Relaxed crystal structures

KFe2(PO4)2 (P21/c), relaxed in r2SCAN+U:
{"group": "P2_1/c", "cell": {"a": 7.835, "b": 10.127, "c": 9.162, "beta": 115.37}, "sites": [["K", "4e", 0.1418, 0.1415, 0.0755], ["Fe", "4e", 0.2302, 0.6216, 0.2423], ["Fe", "4e", 0.4297, 0.1197, 0.5524], ["P", "4e", 0.1156, 0.5947, 0.8498], ["P", "4e", 0.4878, 0.161, 0.8642], ["O", "4e", 0.0303, 0.5071, 0.255], ["O", "4e", 0.0917, 0.7177, 0.746], ["O", "4e", 0.0952, 0.6286, 0.0041], ["O", "4e", 0.3146, 0.5342, 0.8939], ["O", "4e", 0.347, 0.6109, 0.4855], ["O", "4e", 0.3387, 0.2317, 0.9023], ["O", "4e", 0.3899, 0.0448, 0.7436], ["O", "4e", 0.4494, 0.7451, 0.2385]]}

FePO4 (Pnma), relaxed in r2SCAN+U:
{"group": "Pnma", "cell": {"a": 9.853, "b": 5.814, "c": 4.807}, "sites": [["Fe", "4c", 0.2742, 0.25, 0.9563], ["P", "4c", 0.0945, 0.25, 0.4036], ["O", "4c", 0.1189, 0.25, 0.7142], ["O", "4c", 0.4439, 0.25, 0.1593], ["O", "8d", 0.1692, 0.0452, 0.2564]]}

FePO4 (P21/c), relaxed in r2SCAN+U:
{"group": "P2_1/n", "cell": {"a": 5.55, "b": 7.476, "c": 8.076, "beta": 96.44}, "sites": [["Fe", "4e", 0.3889, 0.8081, 0.0604], ["P", "4e", 0.5859, 0.4562, 0.2716], ["O", "4e", 0.4913, 0.6448, 0.237], ["O", "4e", 0.8363, 0.4743, 0.3831], ["O", "4e", 0.6242, 0.3602, 0.1111], ["O", "4e", 0.4185, 0.3494, 0.3716]]}

FePO4 (Pbca), relaxed in r2SCAN+U:
{"group": "Pbca", "cell": {"a": 9.418, "b": 8.718, "c": 9.277}, "sites": [["Fe", "8c", 0.1015, 0.068, 0.2131], ["P", "8c", 0.1773, 0.3813, 0.3838], ["O", "8c", 0.1034, 0.2313, 0.3425], ["O", "8c", 0.0838, 0.5192, 0.3417], ["O", "8c", 0.3198, 0.3959, 0.3048], ["O", "8c", 0.2038, 0.3825, 0.5468]]}

Fe3(PO4)2 (P21/c), relaxed in r2SCAN+U:
{"group": "P2_1/n", "cell": {"a": 7.669, "b": 8.522, "c": 5.169, "beta": 94.72}, "sites": [["Fe", "4e", 0.6185, 0.1475, 0.0761], ["Fe", "2d", 0, 0, 0.5], ["P", "4e", 0.1998, 0.1914, 0.0266], ["O", "4e", 0.0599, 0.1352, 0.8169], ["O", "4e", 0.1243, 0.1972, 0.2926], ["O", "4e", 0.2534, 0.357, 0.937], ["O", "4e", 0.3584, 0.0799, 0.0428]]}

Fe3(PO4)2 (P21/c), relaxed in HSE06:
{"group": "P2_1/n", "cell": {"a": 7.761, "b": 8.543, "c": 5.142, "beta": 95.28}, "sites": [["Fe", "4e", 0.6171, 0.1481, 0.0723], ["Fe", "2d", 0, 0, 0.5], ["P", "4e", 0.2042, 0.1908, 0.0241], ["O", "4e", 0.0654, 0.1346, 0.8127], ["O", "4e", 0.1299, 0.1976, 0.2898], ["O", "4e", 0.2571, 0.3548, 0.9315], ["O", "4e", 0.3607, 0.0796, 0.0425]]}

Fe3(PO4)2 (Pbca), relaxed in r2SCAN+U:
{"group": "Pbca", "cell": {"a": 8.42, "b": 8.582, "c": 9.226}, "sites": [["Fe", "4a", 0, 0, 0], ["Fe", "8c", 0.146, 0.6148, -0.0183], ["P", "8c", 0.19, 0.3114, 0.1672], ["O", "8c", 0.1313, 0.1459, 0.1316], ["O", "8c", 0.2012, 0.342, 0.3294], ["O", "8c", 0.3543, 0.3256, 0.0905], ["O", "8c", 0.0743, 0.4329, 0.1032]]}

Fe3(PO4)2 (P21/c), relaxed in r2SCAN+U:
{"group": "P2_1/a", "cell": {"a": 8.851, "b": 8.562, "c": 9.183, "beta": 86.35}, "sites": [["Fe", "4e", 0.1257, 0.0082, 0.2399], ["Fe", "4e", 0.5091, 0.861, 0.2754], ["Fe", "4e", 0.7228, 0.1467, 0.2171], ["P", "4e", 0.4099, 0.2082, 0.3998], ["P", "4e", 0.8326, 0.8074, 0.0953], ["O", "4e", 0.2537, 0.142, 0.3654], ["O", "4e", 0.4273, 0.3595, 0.3069], ["O", "4e", 0.5335, 0.0887, 0.349], ["O", "4e", 0.4178, 0.2515, 0.56], ["O", "4e", -0.0115, 0.8604, 0.1415], ["O", "4e", 0.8126, 0.6422, 0.1636], ["O", "4e", 0.7059, 0.9186, 0.1523], ["O", "4e", 0.833, 0.8019, -0.0721]]}

Fe2P2O7 (C2/c), relaxed in r2SCAN+U:
{"group": "C2/c", "cell": {"a": 11.582, "b": 7.51, "c": 8.744, "beta": 89.09}, "sites": [["Fe", "8f", 0.2776, 0.0395, 0.0116], ["P", "8f", 0.3738, 0.7387, 0.2175], ["O", "8f", 0.384, 0.9238, 0.1497], ["O", "8f", 0.3111, 0.7431, 0.374], ["O", "8f", 0.3211, 0.6026, 0.1141], ["O", "4e", 0, 0.1649, 0.25]]}
